Relaxed crystal structures

CdZnNCl (Pnma), relaxed in r2SCAN:
{"group": "Pnma", "cell": {"a": 6.77, "b": 5.953, "c": 7.953}, "sites": [["Cd", "4c", 0.1108, 0.25, 0.339], ["Zn", "4a", 0, 0, 0], ["N", "4c", 0.4246, 0.25, 0.3823], ["Cl", "4c", 0.3993, 0.25, 0.8847]]}

CdZnNCl (Pnma), relaxed in r2SCAN:
{"group": "Pnma", "cell": {"a": 6.131, "b": 6.627, "c": 7.688}, "sites": [["Cd", "4a", 0, 0, 0], ["Zn", "4c", 0.0885, 0.25, 0.3359], ["N", "4c", 0.3971, 0.25, 0.359], ["Cl", "4c", 0.4118, 0.25, 0.8905]]}

ZnSnNCl (Pna21), relaxed in r2SCAN:
{"group": "Pna2_1", "cell": {"a": 6.421, "b": 8.348, "c": 5.794}, "sites": [["Zn", "4a", 0.0193, 0.0485, 0], ["Sn", "4a", 0.0976, 0.6405, 0.126], ["N", "4a", 0.0527, 0.1302, 0.6936], ["Cl", "4a", 0.2227, 0.735, 0.699]]}

ZnThN2 (Pna21), relaxed in r2SCAN:
{"group": "Pna2_1", "cell": {"a": 6.932, "b": 6.943, "c": 5.226}, "sites": [["Zn", "4a", 0.0665, 0.6351, 0.06], ["Th", "4a", 0.1371, 0.1233, 0.0371], ["N", "4a", 0.1128, 0.1173, 0.5054], ["N", "4a", 0.043, 0.615, 0.445]]}

CdZnNI (Pnma), relaxed in r2SCAN:
{"group": "Pnma", "cell": {"a": 7.025, "b": 6.275, "c": 8.294}, "sites": [["Cd", "4c", 0.1584, 0.25, 0.3051], ["Zn", "4a", 0, 0, 0], ["N", "4c", 0.449, 0.25, 0.3873], ["I", "4c", 0.4077, 0.25, 0.879]]}

CdZnNI (Pnma), relaxed in r2SCAN:
{"group": "Pnma", "cell": {"a": 6.334, "b": 6.854, "c": 8.324}, "sites": [["Cd", "4a", 0, 0, 0], ["Zn", "4c", 0.1447, 0.25, 0.2991], ["N", "4c", 0.4318, 0.25, 0.3603], ["I", "4c", 0.4287, 0.25, 0.8893]]}

ZnInNTe (Pna21), relaxed in r2SCAN:
{"group": "Pna2_1", "cell": {"a": 6.781, "b": 7.839, "c": 6.306}, "sites": [["Zn", "4a", 0.0334, 0.0598, -0.005], ["In", "4a", 0.137, 0.6693, 0.1284], ["N", "4a", 0.0575, 0.1188, 0.6912], ["Te", "4a", 0.1019, 0.6295, 0.674]]}

LaZnNTe (Pna21), relaxed in r2SCAN:
{"group": "Pna2_1", "cell": {"a": 8.113, "b": 7.4, "c": 6.436}, "sites": [["Zn", "4a", 0.0196, 0.0597, -0.01], ["La", "4a", 0.1723, 0.6644, 0.1474], ["N", "4a", 0.0382, 0.1208, 0.6974], ["Te", "4a", 0.1508, 0.6216, 0.6441]]}

LaZnNTe (P4/nmm), relaxed in r2SCAN:
{"group": "P4/nmm", "origin": 2, "cell": {"a": 4.383, "c": 10.113}, "sites": [["La", "2c", 0.25, 0.25, 0.0976], ["Zn", "2b", 0.75, 0.25, 0.5], ["N", "2a", 0.75, 0.25, 0], ["Te", "2c", 0.25, 0.25, 0.6595]]}

LaZnNTe (P63mc), relaxed in r2SCAN:
{"group": "P6_3mc", "cell": {"a": 4.139, "c": 12.438}, "sites": [["La", "2b", "1/3", "2/3", 0.791], ["Zn", "2a", 0, 0, -0.0149], ["N", "2a", 0, 0, 0.3311], ["Te", "2b", "1/3", "2/3", 0.0807]]}
